Relaxed crystal structures

SnF4 (I41/a), relaxed in r2SCAN+rVV10:
{"group": "I4_1/a", "origin": 2, "cell": {"a": 4.855, "c": 9.764}, "sites": [["Sn", "4a", 0, 0.25, 0.125], ["F", "16f", 0.1699, 0.043, 0.3011]]}

TiSnF8 (C2), relaxed in r2SCAN+rVV10:
{"group": "C2", "cell": {"a": 5.698, "b": 11.195, "c": 4.992, "beta": 124.71}, "sites": [["Sn", "2a", 0, 0.095, 0], ["Ti", "2b", 0, 0.9052, 0.5], ["F", "4c", 0.7818, 0.049, 0.5282], ["F", "4c", 0.2101, 0.9496, 0.9516], ["F", "4c", 0.2767, 0.1972, 0.0277], ["F", "4c", 0.7401, 0.8136, 0.4699]]}

PtSnF8 (C2), relaxed in r2SCAN+rVV10:
{"group": "C2", "cell": {"a": 6.935, "b": 10.186, "c": 5.107, "beta": 138.07}, "sites": [["Sn", "2a", 0, 0.092, 0], ["Pt", "2b", 0, 0.8874, 0.5], ["F", "4c", 0.7568, 0.0149, 0.4427], ["F", "4c", 0.203, 0.9019, 1.0381], ["F", "4c", 0.2653, 0.1441, 0.0072], ["F", "4c", 0.7397, 0.7646, 0.4096]]}

TiSnF8 (P2), relaxed in r2SCAN+rVV10:
{"group": "P2", "cell": {"a": 5.714, "b": 5.657, "c": 4.986, "beta": 125.29}, "sites": [["Sn", "1a", 0, 0.195, 0], ["Ti", "1b", 0, 0.8195, 0.5], ["F", "2e", 0.7769, 0.1029, 0.5251], ["F", "2e", 0.2142, 0.9097, 0.9544], ["F", "2e", 0.2584, 0.4049, 0.0035], ["F", "2e", 0.7559, 0.6333, 0.4927]]}

TiSnF8 (Pmn21), relaxed in r2SCAN+rVV10:
{"group": "Pmn2_1", "cell": {"a": 3.958, "b": 8.033, "c": 8.025}, "sites": [["Sn", "2a", 0, 0.4023, 0.145], ["Ti", "2a", 0, 0.1059, 0.8571], ["F", "2a", 0, 0.3571, 0.894], ["F", "2a", 0, 0.1491, 0.1072], ["F", "2a", 0, 0.6363, 0.1305], ["F", "2a", 0, 0.3786, 0.3796], ["F", "2a", 0, 0.1208, 0.6425], ["F", "2a", 0, 0.8927, 0.8862], ["F", "2a", 0.5, 0.3709, 0.1267], ["F", "2a", 0.5, 0.1184, 0.8735]]}

TiSnF8 (Pc), relaxed in r2SCAN+rVV10:
{"group": "Pc", "cell": {"a": 5.632, "b": 4.708, "c": 9.673, "beta": 90.89}, "sites": [["Sn", "2a", 0.856, 0.7349, 0.1385], ["Ti", "2a", 0.2124, 0.7707, 0.8759], ["F", "2a", 0.1439, 0.5472, 0.0393], ["F", "2a", 0.9316, 0.9677, 0.9693], ["F", "2a", 0.9395, 0.4705, 0.2924], ["F", "2a", 0.1305, 1.0214, 0.7274], ["F", "2a", 0.6457, 0.987, 0.2261], ["F", "2a", 0.6513, 0.4812, 0.0434], ["F", "2a", 0.3999, 0.5285, 0.7975], ["F", "2a", 0.4045, 0.9962, 0.9643]]}

TiSnF8 (P2/c), relaxed in r2SCAN+rVV10:
{"group": "P2/n", "cell": {"a": 6.755, "b": 11.459, "c": 4.817, "beta": 134.38}, "sites": [["Sn", "2e", 0.75, 0.8927, 0.75], ["Ti", "2f", 0.75, 0.6909, 0.25], ["F", "4g", 0.5399, 0.8312, 0.2205], ["F", "4g", 0.9542, 0.7367, 0.7683], ["F", "4g", 0.082, 0.954, 0.8733], ["F", "4g", 0.5113, 0.5973, 0.1689]]}

PbSnF8 (C2/c), relaxed in r2SCAN+rVV10:
{"group": "I2/a", "cell": {"a": 4.907, "b": 20.788, "c": 4.996, "beta": 94.38}, "sites": [["Pb", "4e", 0.25, 0.0623, 0], ["Sn", "4e", 0.25, 0.1778, 0.5], ["F", "8f", 0.5718, 0.0237, 0.787], ["F", "8f", 0.0313, 0.0996, 0.6492], ["F", "8f", 0.4674, 0.1462, 0.8373], ["F", "8f", 1.0064, 0.2276, 0.6956]]}

TiSnF8 (P-1), relaxed in r2SCAN+rVV10:
{"group": "P-1", "cell": {"a": 5.593, "b": 4.699, "c": 9.685, "alpha": 89.81, "beta": 91.82, "gamma": 88.78}, "sites": [["Sn", "2i", 0.8121, 0.9985, 0.1311], ["Ti", "2i", 0.1708, 0.4874, 0.3715], ["F", "2i", 0.101, 0.7829, 0.0427], ["F", "2i", 0.894, 0.7333, 0.288], ["F", "2i", 0.6048, 0.2501, 0.2229], ["F", "2i", 0.6085, 0.7446, 0.0349], ["F", "2i", 0.1122, 0.7031, 0.5324], ["F", "2i", 0.0846, 0.2383, 0.2207], ["F", "2i", 0.3627, 0.7242, 0.2963], ["F", "2i", 0.363, 0.2456, 0.4563]]}

TiSnF8 (P2/c), relaxed in r2SCAN+rVV10:
{"group": "P2/c", "cell": {"a": 5.734, "b": 11.182, "c": 4.984, "beta": 124.9}, "sites": [["Sn", "2e", 0, 0.098, 0.25], ["Ti", "2f", 0.5, 0.5914, 0.25], ["F", "4g", 0.7807, 0.0487, 0.7727], ["F", "4g", 0.2763, 0.1959, 0.27], ["F", "4g", 0.2902, 0.5504, 0.7994], ["F", "4g", 0.7562, 0.6867, 0.2835]]}
